Relaxed structures from a DFT study of these cases:
- H2 adsorbed on a full inhibitor layer of ethanethiol (bound by EtSH → C2H5S* + ½ H2; 6.3 per nm²) on bare Ru(0001)
- the reaction C2H5S* + H2 → EtSH + H* at a full inhibitor layer of ethanethiol (bound by EtSH → C2H5S* + ½ H2; 6.3 per nm²) on bare Ru(0001)

They can include metastable forms and reference structures, such as a clean host or a free molecule. Learned potentials proposed many of the starting structures, and made any amorphous part.

A slab (C20H50Ru100S10), relaxed in r2SCAN+rVV10 with the first 50 atoms held:
180
Lattice="13.485 0 0 -6.7425 11.6784 0 0 0 27.5" pbc="T T F"
Ru 0 1.557 6
Ru 2.697 1.557 6
Ru 5.394 1.557 6
Ru 8.091 1.557 6
Ru 10.788 1.557 6
Ru -1.349 3.893 6
Ru 1.348 3.893 6
Ru 4.045 3.893 6
Ru 6.742 3.893 6
Ru 9.439 3.893 6
Ru -2.697 6.229 6
Ru 0 6.229 6
Ru 2.697 6.229 6
Ru 5.394 6.229 6
Ru 8.091 6.229 6
Ru -4.046 8.564 6
Ru -1.349 8.564 6
Ru 1.348 8.564 6
Ru 4.045 8.564 6
Ru 6.742 8.564 6
Ru -5.394 10.9 6
Ru -2.697 10.9 6
Ru 0 10.9 6
Ru 2.697 10.9 6
Ru 5.394 10.9 6
Ru 1.348 0.779 8.126
Ru 4.045 0.779 8.126
Ru 6.742 0.779 8.126
Ru 9.439 0.779 8.126
Ru 12.136 0.779 8.126
Ru 0 3.114 8.126
Ru 2.697 3.114 8.126
Ru 5.394 3.114 8.126
Ru 8.091 3.114 8.126
Ru 10.788 3.114 8.126
Ru -1.349 5.45 8.126
Ru 1.348 5.45 8.126
Ru 4.045 5.45 8.126
Ru 6.742 5.45 8.126
Ru 9.439 5.45 8.126
Ru -2.697 7.786 8.126
Ru 0 7.786 8.126
Ru 2.697 7.786 8.126
Ru 5.394 7.786 8.126
Ru 8.091 7.786 8.126
Ru -4.046 10.121 8.126
Ru -1.349 10.121 8.126
Ru 1.348 10.121 8.126
Ru 4.045 10.121 8.126
Ru 6.742 10.121 8.126
Ru -0.008 1.556 10.239
Ru 2.698 1.555 10.245
Ru 5.381 1.566 10.246
Ru 8.091 1.556 10.243
Ru 10.788 1.559 10.246
Ru 1.353 3.892 10.242
Ru 6.737 3.893 10.238
Ru -0.006 6.226 10.234
Ru 2.7 6.226 10.245
Ru 5.383 6.234 10.246
Ru 8.095 6.227 10.248
Ru -4.045 8.563 10.245
Ru -1.36 8.572 10.24
Ru 1.351 8.561 10.244
Ru 4.046 8.563 10.249
Ru 6.737 8.563 10.236
Ru -5.392 10.899 10.245
Ru -2.697 10.899 10.249
Ru -0.006 10.9 10.234
Ru 2.697 10.892 10.238
Ru 5.38 10.91 10.245
Ru -1.364 3.9 10.25
Ru 4.048 3.892 10.251
Ru 9.441 3.895 10.25
Ru -2.698 6.228 10.252
Ru 1.355 0.778 12.296
Ru 4.014 0.775 12.331
Ru 6.736 0.777 12.293
Ru 9.455 0.793 12.306
Ru 12.141 0.77 12.326
Ru 0 3.117 12.29
Ru 2.718 3.142 12.326
Ru 5.407 3.102 12.327
Ru 8.102 3.111 12.298
Ru 10.749 3.12 12.34
Ru -1.344 5.435 12.323
Ru 1.355 5.45 12.296
Ru 4.018 5.443 12.334
Ru 6.742 5.444 12.298
Ru 9.462 5.488 12.341
Ru -2.722 7.788 12.325
Ru -0.005 7.783 12.29
Ru 2.717 7.813 12.327
Ru 5.399 7.77 12.318
Ru 8.094 7.789 12.299
Ru -1.344 10.109 12.318
Ru 1.35 10.12 12.298
Ru 4.013 10.113 12.327
Ru 6.735 10.119 12.292
Ru -4.029 10.151 12.327
S 0.002 1.628 14.019
S 6.761 3.945 14.035
S 0.003 6.284 14.016
S 6.724 8.623 14.021
S -0.021 10.96 14.022
S 10.251 1.768 14.246
S 3.503 4.18 14.284
S -3.233 6.588 14.294
S 3.485 8.864 14.287
S -3.28 11.211 14.289
H 8.095 2.183 15.242
H 1.364 4.46 15.322
H -4.386 8.418 15.301
H 1.338 9.121 15.314
H -5.422 11.484 15.337
H 2.302 1.276 15.436
H 2.352 5.925 15.433
H 8.166 6.918 15.41
H 2.304 10.596 15.433
C 2.31 0.194 15.569
C 9.102 2.107 15.643
C 2.354 4.843 15.562
C 9.149 7.358 15.553
C 2.322 9.514 15.559
H -1.086 2.852 15.697
H 9.551 4.206 15.738
H 5.627 5.107 15.73
H -1.016 7.499 15.739
H 5.611 0.423 15.75
C -0.366 2.04 15.791
C 6.413 4.357 15.807
C -0.283 6.696 15.8
C 6.405 9.014 15.808
H 5.648 9.796 15.752
C -0.379 11.316 15.808
H 11.741 0.413 16.078
H 5.078 7.359 16.142
H -1.717 9.658 16.073
H 7.284 0.055 16.217
H 0.566 2.436 16.2
H 5.125 2.68 16.172
H 7.324 4.829 16.179
H -1.675 5.109 16.162
H 0.663 7.1 16.166
H 7.336 9.444 16.186
H 9.172 1.211 16.271
C 9.538 3.34 16.404
C 12.57 0.888 16.606
C 5.978 3.172 16.642
C -0.792 5.541 16.631
C 5.935 7.831 16.625
C -0.872 10.119 16.589
H -0.093 9.373 16.728
H 13.328 0.135 16.816
H 6.776 2.444 16.771
H 10.543 3.212 16.812
H -0.043 4.762 16.758
H 6.717 7.086 16.758
C 2.798 4.447 16.957
C -3.82 7.152 16.965
C 2.763 9.119 16.955
C -3.982 11.487 16.964
H 2.863 3.361 17.067
H -2.841 7.614 17.106
H 2.846 8.035 17.062
H -3.909 10.403 17.081
H 3.735 0.238 17.202
H 8.866 3.542 17.244
H 3.777 4.866 17.196
H 9.751 6.094 17.218
H 3.733 9.553 17.203
H 12.197 1.265 17.565
H 5.672 3.514 17.635
H -1.074 5.901 17.626
H 5.625 8.169 17.618
H -1.209 10.439 17.58
H 2.045 0.182 17.705
H 2.087 4.822 17.7
H 8.976 7.614 17.68
H 2.04 9.478 17.695

A slab (C20H52Ru100S10), relaxed in r2SCAN+rVV10 with the first 50 atoms held:
182
Lattice="13.485 0 0 -6.7425 11.6784 0 0 0 27.5" pbc="T T F"
Ru 0 1.557 6
Ru 2.697 1.557 6
Ru 5.394 1.557 6
Ru 8.091 1.557 6
Ru 10.788 1.557 6
Ru -1.349 3.893 6
Ru 1.348 3.893 6
Ru 4.045 3.893 6
Ru 6.742 3.893 6
Ru 9.439 3.893 6
Ru -2.697 6.229 6
Ru 0 6.229 6
Ru 2.697 6.229 6
Ru 5.394 6.229 6
Ru 8.091 6.229 6
Ru -4.046 8.564 6
Ru -1.349 8.564 6
Ru 1.348 8.564 6
Ru 4.045 8.564 6
Ru 6.742 8.564 6
Ru -5.394 10.9 6
Ru -2.697 10.9 6
Ru 0 10.9 6
Ru 2.697 10.9 6
Ru 5.394 10.9 6
Ru 1.348 0.779 8.126
Ru 4.045 0.779 8.126
Ru 6.742 0.779 8.126
Ru 9.439 0.779 8.126
Ru 12.136 0.779 8.126
Ru 0 3.114 8.126
Ru 2.697 3.114 8.126
Ru 5.394 3.114 8.126
Ru 8.091 3.114 8.126
Ru 10.788 3.114 8.126
Ru -1.349 5.45 8.126
Ru 1.348 5.45 8.126
Ru 4.045 5.45 8.126
Ru 6.742 5.45 8.126
Ru 9.439 5.45 8.126
Ru -2.697 7.786 8.126
Ru 0 7.786 8.126
Ru 2.697 7.786 8.126
Ru 5.394 7.786 8.126
Ru 8.091 7.786 8.126
Ru -4.046 10.121 8.126
Ru -1.349 10.121 8.126
Ru 1.348 10.121 8.126
Ru 4.045 10.121 8.126
Ru 6.742 10.121 8.126
Ru -0.006 1.557 10.235
Ru 2.697 1.555 10.245
Ru 5.38 1.565 10.244
Ru 8.093 1.556 10.246
Ru 10.786 1.556 10.249
Ru -1.361 3.9 10.244
Ru 1.352 3.892 10.246
Ru 4.045 3.892 10.249
Ru 6.737 3.892 10.235
Ru 9.44 3.891 10.245
Ru -2.698 6.228 10.248
Ru -0.006 6.227 10.235
Ru 2.698 6.227 10.245
Ru 5.38 6.235 10.244
Ru 8.093 6.227 10.246
Ru -4.044 8.562 10.245
Ru -1.361 8.571 10.244
Ru 1.351 8.562 10.246
Ru 4.044 8.564 10.248
Ru 6.737 8.563 10.234
Ru -5.391 10.898 10.245
Ru -2.697 10.899 10.249
Ru -0.005 10.899 10.235
Ru 2.699 10.897 10.245
Ru 5.382 10.908 10.244
Ru 1.353 0.777 12.297
Ru 4.015 0.776 12.33
Ru 6.736 0.778 12.293
Ru 9.459 0.807 12.328
Ru 12.142 0.765 12.319
Ru -0.005 3.113 12.294
Ru 2.717 3.142 12.328
Ru 5.4 3.101 12.317
Ru 8.096 3.114 12.298
Ru 10.759 3.11 12.33
Ru -1.343 5.435 12.317
Ru 4.014 5.446 12.331
Ru 6.737 5.449 12.294
Ru 1.354 5.45 12.297
Ru 9.459 5.478 12.328
Ru -2.727 7.782 12.331
Ru -0.005 7.784 12.293
Ru 2.718 7.815 12.329
Ru 5.399 7.771 12.317
Ru 8.096 7.786 12.298
Ru -1.343 10.107 12.318
Ru 1.353 10.121 12.297
Ru 4.017 10.117 12.33
Ru 6.737 10.119 12.292
Ru -4.025 10.15 12.327
S -0.007 1.61 14.018
S 6.735 3.946 14.018
S -0.008 6.281 14.018
S 6.733 8.616 14.018
S -0.008 10.953 14.018
S 10.24 1.857 14.283
S 3.495 4.192 14.282
S -3.249 6.53 14.283
S 3.495 8.87 14.284
S -3.246 11.202 14.282
H 8.106 2.124 15.321
H 1.356 4.457 15.313
H 8.101 6.799 15.321
H 1.361 9.146 15.322
H -5.38 11.476 15.321
H 2.34 1.27 15.425
H 9.074 3.603 15.416
H 2.334 5.928 15.437
H -4.41 8.274 15.425
H 2.335 10.621 15.417
C 2.348 0.188 15.559
C 9.09 2.522 15.556
C 2.342 4.844 15.559
C 9.086 7.192 15.559
C 2.347 9.54 15.557
H 5.646 0.377 15.784
C -0.344 1.933 15.815
H -1.093 2.722 15.777
C 6.397 4.268 15.814
H 5.646 5.055 15.778
C -0.347 6.6 15.814
H -1.098 7.388 15.778
C 6.395 8.942 15.814
H 5.645 9.73 15.776
C -0.349 11.264 15.816
H -1.696 9.606 16.032
H 11.791 0.281 16.059
H 5.05 2.614 16.059
H -1.697 4.948 16.054
H 5.045 7.291 16.062
H 0.585 2.339 16.223
H 7.325 4.676 16.223
H 0.58 7.006 16.224
H 7.323 9.35 16.222
H 0.579 11.664 16.23
C 12.642 0.726 16.578
C 5.903 3.058 16.576
C -0.846 5.391 16.575
C 5.897 7.736 16.58
C -0.853 10.05 16.564
H 6.676 2.302 16.692
H -0.074 4.635 16.694
H 6.669 6.98 16.7
H -0.079 9.296 16.69
H 6.671 11.649 16.701
C 9.535 2.147 16.956
C 2.78 4.442 16.954
C 9.531 6.806 16.956
C 2.79 9.164 16.958
C -3.951 11.479 16.956
H 9.596 1.063 17.084
H 2.845 3.356 17.059
H 9.599 5.721 17.073
H 2.855 8.08 17.084
H -3.886 10.394 17.073
H 3.769 0.222 17.197
H 10.515 2.568 17.189
H 3.757 4.861 17.202
H -2.977 7.23 17.195
H 3.767 9.588 17.196
H 12.314 1.033 17.575
H 5.58 3.36 17.576
H -1.174 5.695 17.573
H 5.571 8.043 17.578
H -1.193 10.347 17.56
H 2.077 0.179 17.695
H 8.823 2.535 17.692
H 2.063 4.811 17.695
H 8.816 7.182 17.695
H 2.074 9.547 17.692
H 6.588 0.787 19.026
H 7.29 0.547 19.053

A slab (C20H52Ru100S10), relaxed in r2SCAN+rVV10 with the first 50 atoms held:
182
Lattice="13.485 0 0 -6.7425 11.6784 0 0 0 27.5" pbc="T T F"
Ru 0 1.557 6
Ru 2.697 1.557 6
Ru 5.394 1.557 6
Ru 8.091 1.557 6
Ru 10.788 1.557 6
Ru -1.349 3.893 6
Ru 1.348 3.893 6
Ru 4.045 3.893 6
Ru 6.742 3.893 6
Ru 9.439 3.893 6
Ru -2.697 6.229 6
Ru 0 6.229 6
Ru 2.697 6.229 6
Ru 5.394 6.229 6
Ru 8.091 6.229 6
Ru -4.046 8.564 6
Ru -1.349 8.564 6
Ru 1.348 8.564 6
Ru 4.045 8.564 6
Ru 6.742 8.564 6
Ru -5.394 10.9 6
Ru -2.697 10.9 6
Ru 0 10.9 6
Ru 2.697 10.9 6
Ru 5.394 10.9 6
Ru 1.348 0.779 8.126
Ru 4.045 0.779 8.126
Ru 6.742 0.779 8.126
Ru 9.439 0.779 8.126
Ru 12.136 0.779 8.126
Ru 0 3.114 8.126
Ru 2.697 3.114 8.126
Ru 5.394 3.114 8.126
Ru 8.091 3.114 8.126
Ru 10.788 3.114 8.126
Ru -1.349 5.45 8.126
Ru 1.348 5.45 8.126
Ru 4.045 5.45 8.126
Ru 6.742 5.45 8.126
Ru 9.439 5.45 8.126
Ru -2.697 7.786 8.126
Ru 0 7.786 8.126
Ru 2.697 7.786 8.126
Ru 5.394 7.786 8.126
Ru 8.091 7.786 8.126
Ru -4.046 10.121 8.126
Ru -1.349 10.121 8.126
Ru 1.348 10.121 8.126
Ru 4.045 10.121 8.126
Ru 6.742 10.121 8.126
Ru -0.008 1.556 10.238
Ru 2.697 1.555 10.245
Ru 5.38 1.566 10.245
Ru 8.091 1.556 10.243
Ru 10.787 1.559 10.246
Ru -1.363 3.899 10.249
Ru 1.353 3.892 10.243
Ru 6.737 3.892 10.238
Ru 9.44 3.895 10.249
Ru -0.007 6.226 10.233
Ru 2.699 6.226 10.244
Ru 5.382 6.234 10.245
Ru 8.094 6.228 10.249
Ru -4.045 8.563 10.246
Ru -1.36 8.572 10.24
Ru 1.351 8.561 10.244
Ru 4.046 8.563 10.248
Ru 6.736 8.563 10.235
Ru -5.391 10.899 10.244
Ru -2.697 10.899 10.249
Ru -0.006 10.899 10.234
Ru 2.697 10.892 10.238
Ru 5.381 10.91 10.245
Ru 4.048 3.891 10.251
Ru -2.698 6.228 10.251
Ru 1.355 0.777 12.296
Ru 4.014 0.776 12.331
Ru 6.736 0.777 12.292
Ru 9.456 0.793 12.306
Ru 12.14 0.77 12.325
Ru -0.001 3.116 12.29
Ru 2.718 3.142 12.327
Ru 5.407 3.102 12.326
Ru 8.103 3.111 12.298
Ru 10.749 3.119 12.339
Ru -1.344 5.434 12.321
Ru 1.355 5.45 12.296
Ru 4.017 5.443 12.332
Ru 6.742 5.445 12.298
Ru 9.461 5.487 12.341
Ru -2.722 7.787 12.326
Ru -0.005 7.783 12.29
Ru 2.718 7.812 12.327
Ru 5.399 7.769 12.316
Ru 8.094 7.789 12.3
Ru -1.343 10.108 12.318
Ru 1.35 10.12 12.298
Ru 4.013 10.113 12.328
Ru 6.735 10.119 12.291
Ru -4.028 10.152 12.326
S 0.001 1.626 14.018
S 6.762 3.945 14.032
S 0.001 6.282 14.015
S 6.723 8.624 14.021
S -0.018 10.959 14.022
S 10.254 1.766 14.246
S 3.505 4.181 14.283
S -3.235 6.583 14.293
S 3.483 8.86 14.286
S -3.276 11.211 14.287
H 8.092 2.19 15.223
H 1.367 4.462 15.321
H -4.39 8.409 15.307
H 1.328 9.098 15.299
H -5.416 11.485 15.335
H 2.307 1.278 15.43
H 2.353 5.928 15.43
H 8.161 6.908 15.406
H 2.296 10.568 15.463
C 2.316 0.196 15.566
C 9.093 2.091 15.633
C 2.356 4.845 15.56
C 9.144 7.348 15.554
C 2.31 9.483 15.562
H -1.08 2.843 15.706
H 5.634 5.091 15.742
H -1.03 7.474 15.747
H 5.611 0.405 15.76
C -0.36 2.032 15.793
H 9.568 4.181 15.781
C 6.415 4.334 15.811
C -0.295 6.674 15.803
C 6.397 9.001 15.81
H 5.635 9.779 15.757
C -0.383 11.293 15.812
H -1.725 9.633 16.04
H 11.728 0.425 16.104
H 5.119 2.658 16.147
H -1.676 5.071 16.136
H 5.076 7.337 16.124
H 7.279 0.023 16.232
H 9.139 1.18 16.239
H 0.575 2.428 16.197
H 7.328 4.796 16.19
H 0.647 7.078 16.179
H 7.324 9.432 16.195
C 9.535 3.301 16.428
C 12.582 0.881 16.611
C 5.97 3.143 16.629
C -0.804 5.509 16.62
C 5.929 7.809 16.615
C -0.886 10.087 16.572
H 6.714 7.067 16.745
H -0.109 9.34 16.711
H 13.331 0.111 16.79
H 6.764 2.41 16.759
H 10.533 3.151 16.846
H -0.049 4.737 16.752
C 2.799 4.452 16.956
C -3.828 7.133 16.965
H 2.826 7.967 17.03
C 2.739 9.054 16.952
C -3.978 11.493 16.963
H 2.865 3.366 17.068
H -2.851 7.596 17.111
H -3.906 10.409 17.083
H 3.741 0.243 17.2
H 3.778 4.872 17.196
H 9.745 6.073 17.211
H 3.705 9.485 17.222
H 8.856 3.494 17.264
H 12.248 1.254 17.585
H 5.655 3.476 17.622
H -1.103 5.86 17.612
H 5.613 8.137 17.61
H -1.236 10.395 17.562
H 2.05 0.191 17.702
H 2.087 4.828 17.698
H 8.966 7.589 17.682
H 2.008 9.39 17.694
H 9.778 0.633 18.478
H 9.545 0.581 19.182

A slab (C20H50Ru100S10), relaxed in r2SCAN+rVV10 with the first 50 atoms held:
180
Lattice="13.485 0 0 -6.7425 11.6784 0 0 0 27.5" pbc="T T F"
Ru 0 1.557 6
Ru 2.697 1.557 6
Ru 5.394 1.557 6
Ru 8.091 1.557 6
Ru 10.788 1.557 6
Ru -1.349 3.893 6
Ru 1.348 3.893 6
Ru 4.045 3.893 6
Ru 6.742 3.893 6
Ru 9.439 3.893 6
Ru -2.697 6.229 6
Ru 0 6.229 6
Ru 2.697 6.229 6
Ru 5.394 6.229 6
Ru 8.091 6.229 6
Ru -4.046 8.564 6
Ru -1.349 8.564 6
Ru 1.348 8.564 6
Ru 4.045 8.564 6
Ru 6.742 8.564 6
Ru -5.394 10.9 6
Ru -2.697 10.9 6
Ru 0 10.9 6
Ru 2.697 10.9 6
Ru 5.394 10.9 6
Ru 1.348 0.779 8.126
Ru 4.045 0.779 8.126
Ru 6.742 0.779 8.126
Ru 9.439 0.779 8.126
Ru 12.136 0.779 8.126
Ru 0 3.114 8.126
Ru 2.697 3.114 8.126
Ru 5.394 3.114 8.126
Ru 8.091 3.114 8.126
Ru 10.788 3.114 8.126
Ru -1.349 5.45 8.126
Ru 1.348 5.45 8.126
Ru 4.045 5.45 8.126
Ru 6.742 5.45 8.126
Ru 9.439 5.45 8.126
Ru -2.697 7.786 8.126
Ru 0 7.786 8.126
Ru 2.697 7.786 8.126
Ru 5.394 7.786 8.126
Ru 8.091 7.786 8.126
Ru -4.046 10.121 8.126
Ru -1.349 10.121 8.126
Ru 1.348 10.121 8.126
Ru 4.045 10.121 8.126
Ru 6.742 10.121 8.126
Ru 10.797 1.548 10.233
Ru -0.001 1.553 10.228
Ru 2.698 1.554 10.247
Ru 5.391 1.568 10.249
Ru -1.352 3.904 10.238
Ru 1.357 3.891 10.243
Ru 6.743 3.89 10.222
Ru -0.002 6.231 10.23
Ru 2.701 6.224 10.244
Ru 5.385 6.232 10.244
Ru -4.044 8.565 10.244
Ru -1.361 8.573 10.24
Ru 1.351 8.562 10.243
Ru 6.738 8.562 10.234
Ru -5.394 10.901 10.249
Ru -2.7 10.899 10.247
Ru -0.006 10.901 10.235
Ru 2.701 10.887 10.24
Ru 5.382 10.901 10.241
Ru 8.092 1.577 10.266
Ru 4.047 3.89 10.251
Ru 9.423 3.885 10.274
Ru -2.7 6.228 10.251
Ru 8.097 6.218 10.252
Ru 4.048 8.562 10.251
Ru 1.347 0.781 12.303
Ru 4.01 0.774 12.33
Ru 6.724 0.766 12.304
Ru 9.474 0.764 12.293
Ru 12.139 0.762 12.305
Ru -0.006 3.116 12.281
Ru 2.726 3.143 12.327
Ru 5.401 3.093 12.316
Ru 10.817 3.141 12.298
Ru -1.334 5.444 12.31
Ru 4.017 5.445 12.335
Ru 6.743 5.448 12.295
Ru 1.355 5.452 12.296
Ru 9.462 5.504 12.348
Ru -2.722 7.785 12.325
Ru -0.005 7.789 12.288
Ru 2.717 7.81 12.323
Ru 5.402 7.762 12.314
Ru 8.095 7.789 12.296
Ru -1.344 10.112 12.312
Ru 1.347 10.116 12.296
Ru 4.013 10.115 12.337
Ru 6.73 10.118 12.295
Ru -4.033 10.152 12.326
Ru 8.157 3.079 12.541
S -0.097 1.634 14.014
S 6.645 3.987 14.023
S -0.005 6.287 14.011
S 6.719 8.611 14.02
S -0.044 10.944 14.032
S 9.653 2.167 14.068
S 3.471 4.19 14.295
S -3.241 6.593 14.303
S 3.472 8.848 14.288
S -3.339 11.243 14.294
H 1.313 4.404 15.3
H -4.397 8.429 15.3
H 1.306 9.048 15.292
H -5.499 11.471 15.327
H 2.188 1.287 15.438
H 2.26 5.894 15.435
H 8.159 6.928 15.415
H 2.245 10.533 15.464
C 2.223 0.204 15.565
H -1.366 2.749 15.637
C 2.288 4.812 15.557
C 9.141 7.371 15.557
C 2.281 9.448 15.56
H 11.539 0.232 15.721
H 8.015 1.963 15.727
H 5.57 0.368 15.779
C -0.641 1.943 15.754
C 9.091 2.066 15.822
C 6.388 4.271 15.835
H 5.658 5.08 15.81
C -0.33 6.63 15.805
H -1.062 7.434 15.76
C 6.371 8.939 15.815
H 5.597 9.705 15.77
C -0.431 11.249 15.823
H -1.787 9.595 15.993
H 5.021 2.63 16.075
H 9.407 4.186 16.052
H -1.733 5.037 16.061
H 5.062 7.257 16.069
H 9.501 1.133 16.213
H 7.329 4.66 16.224
H 0.606 7.017 16.213
H 7.287 9.373 16.222
H 0.229 2.322 16.296
H 0.488 11.633 16.268
C 12.246 0.714 16.403
C 5.85 3.089 16.616
C 9.508 3.27 16.639
C -0.862 5.443 16.574
C 5.901 7.727 16.587
C -0.957 10.033 16.551
H -0.12 4.656 16.686
H 6.692 6.992 16.721
H -0.185 9.28 16.689
H 6.272 11.665 16.661
H 6.603 2.33 16.815
H 10.548 3.196 16.956
C 2.717 4.422 16.958
C -3.834 7.174 16.972
H 2.815 7.935 17.023
C 2.713 9.021 16.95
C -4.07 11.498 16.961
H 2.798 3.338 17.069
H -2.855 7.635 17.116
H -3.977 10.414 17.071
H 3.638 0.265 17.208
H 3.684 4.86 17.213
H 9.735 6.118 17.235
H 3.673 9.464 17.223
H 11.721 0.987 17.325
H 8.891 3.356 17.538
H -1.324 10.324 17.54
H 5.475 3.437 17.582
H -1.17 5.762 17.575
H 5.56 8.033 17.581
H 1.944 0.173 17.7
H 1.988 4.785 17.69
H 8.959 7.642 17.681
H 1.975 9.343 17.692

A slab (C18H46Ru100S9), relaxed in r2SCAN+rVV10 with the first 50 atoms held:
173
Lattice="13.485 0 0 -6.7425 11.6784 0 0 0 27.5" pbc="T T F"
Ru 0 1.557 6
Ru 2.697 1.557 6
Ru 5.394 1.557 6
Ru 8.091 1.557 6
Ru 10.788 1.557 6
Ru -1.349 3.893 6
Ru 1.348 3.893 6
Ru 4.045 3.893 6
Ru 6.742 3.893 6
Ru 9.439 3.893 6
Ru -2.697 6.229 6
Ru 0 6.229 6
Ru 2.697 6.229 6
Ru 5.394 6.229 6
Ru 8.091 6.229 6
Ru -4.046 8.564 6
Ru -1.349 8.564 6
Ru 1.348 8.564 6
Ru 4.045 8.564 6
Ru 6.742 8.564 6
Ru -5.394 10.9 6
Ru -2.697 10.9 6
Ru 0 10.9 6
Ru 2.697 10.9 6
Ru 5.394 10.9 6
Ru 1.348 0.779 8.126
Ru 4.045 0.779 8.126
Ru 6.742 0.779 8.126
Ru 9.439 0.779 8.126
Ru 12.136 0.779 8.126
Ru 0 3.114 8.126
Ru 2.697 3.114 8.126
Ru 5.394 3.114 8.126
Ru 8.091 3.114 8.126
Ru 10.788 3.114 8.126
Ru -1.349 5.45 8.126
Ru 1.348 5.45 8.126
Ru 4.045 5.45 8.126
Ru 6.742 5.45 8.126
Ru 9.439 5.45 8.126
Ru -2.697 7.786 8.126
Ru 0 7.786 8.126
Ru 2.697 7.786 8.126
Ru 5.394 7.786 8.126
Ru 8.091 7.786 8.126
Ru -4.046 10.121 8.126
Ru -1.349 10.121 8.126
Ru 1.348 10.121 8.126
Ru 4.045 10.121 8.126
Ru 6.742 10.121 8.126
Ru 10.787 1.546 10.248
Ru -0.004 1.558 10.243
Ru 2.683 1.563 10.243
Ru 5.394 1.569 10.246
Ru 8.098 1.56 10.242
Ru -1.35 3.895 10.24
Ru 6.748 3.893 10.225
Ru -0.001 6.226 10.229
Ru 2.701 6.224 10.245
Ru 5.383 6.232 10.241
Ru 8.097 6.221 10.246
Ru -1.36 8.568 10.241
Ru 1.351 8.566 10.246
Ru 6.735 8.566 10.234
Ru -5.409 10.908 10.243
Ru -2.691 10.892 10.242
Ru -0.008 10.895 10.23
Ru 1.353 3.884 10.256
Ru 4.045 3.891 10.256
Ru 9.442 3.891 10.254
Ru -2.696 6.231 10.252
Ru -4.037 8.562 10.252
Ru 4.043 8.566 10.254
Ru 2.696 10.903 10.253
Ru 5.388 10.9 10.252
Ru 1.393 0.759 12.316
Ru 4.023 0.807 12.3
Ru 6.738 0.777 12.289
Ru 9.453 0.805 12.287
Ru -0.025 3.085 12.329
Ru 5.423 3.102 12.324
Ru 8.159 3.08 12.328
Ru 10.785 3.104 12.273
Ru -1.332 5.436 12.306
Ru 1.357 5.448 12.298
Ru 4.026 5.44 12.333
Ru 6.755 5.445 12.296
Ru 9.461 5.477 12.336
Ru -2.722 7.786 12.34
Ru -0.008 7.777 12.291
Ru 2.71 7.805 12.323
Ru 5.393 7.756 12.315
Ru 8.098 7.782 12.291
Ru -4.05 10.135 12.313
Ru -1.365 10.108 12.312
Ru 1.335 10.122 12.3
Ru 6.747 10.109 12.34
Ru 12.129 0.831 12.358
Ru 2.71 3.143 12.353
Ru 3.972 10.107 12.374
H 5.377 10.948 13.293
S 6.855 3.918 13.988
S 0.009 6.262 14.014
S 6.725 8.563 14.029
S -0.122 10.971 14.021
S 2.741 0.019 14.122
S -0.857 2.035 14.298
S 3.588 4.17 14.288
S -3.233 6.552 14.299
S 3.408 8.817 14.314
H 9.871 0.836 14.722
H 10.481 3.275 14.661
C 11.092 2.551 15.224
H 1.209 8.969 15.273
H 1.49 4.459 15.396
H 2.464 5.942 15.425
H 8.15 6.877 15.401
H -4.369 8.357 15.389
H 1.879 1.724 15.544
H 2.116 10.467 15.493
H 0.865 0.282 15.575
H 5.317 0.382 15.641
C 10.285 1.333 15.613
C 2.481 4.863 15.585
C 9.143 7.283 15.579
C 2.173 9.382 15.567
C 1.892 0.638 15.655
H -2.043 9.594 15.745
H 5.624 9.824 15.697
C 6.851 4.223 15.802
C -0.251 6.578 15.821
H -0.976 7.389 15.819
C 6.391 9.052 15.79
C -0.688 11.265 15.755
H 6.114 5.015 15.942
H 7.849 4.609 16.028
H 10.902 0.598 16.138
H 11.473 3.064 16.107
H 7.318 9.508 16.147
H -1.74 5.096 16.184
H 0.704 6.945 16.2
H 5.088 7.387 16.175
H 9.449 1.619 16.258
H 5.518 2.617 16.294
H 0.175 11.649 16.303
H 7.23 2.18 16.355
C -1.272 10.025 16.39
H -0.101 4.529 16.537
C 6.512 2.97 16.574
C -0.772 5.386 16.588
C 5.931 7.893 16.648
H -0.502 9.275 16.563
H 6.727 7.168 16.814
C 2.565 0.185 16.93
H 3.573 0.593 17.021
C 2.994 4.501 16.965
C -3.845 6.974 16.977
H 2.733 7.863 17.018
C 2.59 8.945 16.958
H -4.11 10.775 16.982
H 3.049 3.417 17.097
H 3.993 4.91 17.139
H -2.848 7.386 17.15
H 9.688 5.898 17.161
H 3.527 9.418 17.256
H -1.721 10.273 17.356
H 6.525 3.166 17.65
H -0.903 5.655 17.641
H 5.606 8.26 17.626
H 2.328 4.901 17.736
H 8.967 7.413 17.72
H 1.824 9.228 17.687
H 1.984 0.529 17.791
